Relaxed surfaces of O6Al2C11Si11Ga2 (P3m1)

Miller indices refer to the conventional cell with roughly a = 3.1 Å, c = 40.2 Å. A slab's termination, or an adsorbate's site, needn't be the most stable one. Unless it was free, the lattice is the bulk crystal's, which may come from another functional.

A (0001) slab (2 Al, 11 C, 2 Ga, 6 O and 11 Si atoms), relaxed in r2SCAN+rVV10 with the first 22 atoms held:
32
Lattice="3.0613 0 0 -1.5307 2.6512 0 0 0 52.1893" pbc="T T F"
Si 0 1.767 13.102
C 1.531 0.884 13.734
Si 1.531 0.884 15.616
C 0 0 16.248
Si 0 0 18.131
C 0 1.767 18.762
Si 0 1.767 20.647
C 1.531 0.884 21.272
Al 1.531 0.884 23.208
O 0 0 23.751
O 1.531 0.884 25.923
Al 0 0 26.466
C 0 0 28.402
Si 0 1.767 29.027
C 0 1.767 30.912
Si 1.531 0.884 31.543
C 1.531 0.884 33.426
Si 0 0 34.058
C 0 0 35.941
Si 0 1.767 36.572
C 0 1.767 38.455
Si 1.531 0.884 39.087
O 0 1.767 6.961
Ga 1.531 0.884 7.647
O 0 0 8.946
Si 0 0 10.598
C 0 1.767 11.214
C 1.531 0.884 40.975
Si 0 0 41.591
O 0 0 43.243
Ga 0 1.767 44.542
O 1.531 0.884 45.227

A (0001) slab (2 Al, 11 C, 2 Ga, 6 O and 11 Si atoms), relaxed in r2SCAN+rVV10 with the first 24 atoms held:
32
Lattice="3.0613 0 0 -1.5307 2.6512 0 0 0 52.3598" pbc="T T F"
C 0 1.767 11.959
Si 1.531 0.884 12.591
C 1.531 0.884 14.474
Si 0 0 15.105
C 0 0 16.988
Si 0 1.767 17.619
C 0 1.767 19.502
Si 1.531 0.884 20.134
C 1.531 0.884 22.022
Si 0 0 22.637
O 0 0 24.289
Ga 0 1.767 25.59
O 1.531 0.884 26.267
O 0 1.767 28.609
Ga 1.531 0.884 29.285
O 0 0 30.586
Si 0 0 32.238
C 0 1.767 32.853
Si 0 1.767 34.741
C 1.531 0.884 35.372
Si 1.531 0.884 37.255
C 0 0 37.886
Si 0 0 39.769
C 0 1.767 40.4
O 1.531 0.884 6.942
Al 0 0 7.512
C 0 0 9.449
Si 0 1.767 10.074
Si 0 1.767 42.286
C 1.531 0.884 42.911
Al 1.531 0.884 44.848
O 0 0 45.418

A (0001) slab (4 Al, 22 C, 4 Ga, 12 O and 22 Si atoms), relaxed in r2SCAN+rVV10 with the first 34 atoms held:
64
Lattice="3.0613 0 0 -1.5307 2.6512 0 0 0 92.7808" pbc="T T F"
O 1.531 0.884 25.923
Al 0 0 26.466
C 0 0 28.402
Si 0 1.767 29.027
C 0 1.767 30.912
Si 1.531 0.884 31.543
C 1.531 0.884 33.426
Si 0 0 34.058
C 0 0 35.941
Si 0 1.767 36.572
C 0 1.767 38.455
Si 1.531 0.884 39.087
C 1.531 0.884 40.974
Si 0 0 41.59
O 0 0 43.241
Ga 0 1.767 44.543
O 1.531 0.884 45.219
O 0 1.767 47.561
Ga 1.531 0.884 48.238
O 0 0 49.539
Si 0 0 51.191
C 0 1.767 51.806
Si 0 1.767 53.693
C 1.531 0.884 54.325
Si 1.531 0.884 56.208
C 0 0 56.839
Si 0 0 58.722
C 0 1.767 59.353
Si 0 1.767 61.238
C 1.531 0.884 61.863
Al 1.531 0.884 63.8
O 0 0 64.343
O 1.531 0.884 66.514
Al 0 0 67.057
O 0 1.767 6.961
Ga 1.531 0.884 7.647
O 0 0 8.946
Si 0 0 10.598
C 0 1.767 11.214
Si 0 1.767 13.102
C 1.531 0.884 13.734
Si 1.531 0.884 15.616
C 0 0 16.248
Si 0 0 18.131
C 0 1.767 18.762
Si 0 1.767 20.647
C 1.531 0.884 21.272
Al 1.531 0.884 23.208
O 0 0 23.751
C 0 0 68.993
Si 0 1.767 69.619
C 0 1.767 71.504
Si 1.531 0.884 72.135
C 1.531 0.884 74.018
Si 0 0 74.649
C 0 0 76.532
Si 0 1.767 77.164
C 0 1.767 79.047
Si 1.531 0.884 79.678
C 1.531 0.884 81.567
Si 0 0 82.182
O 0 0 83.834
Ga 0 1.767 85.133
O 1.531 0.884 85.819
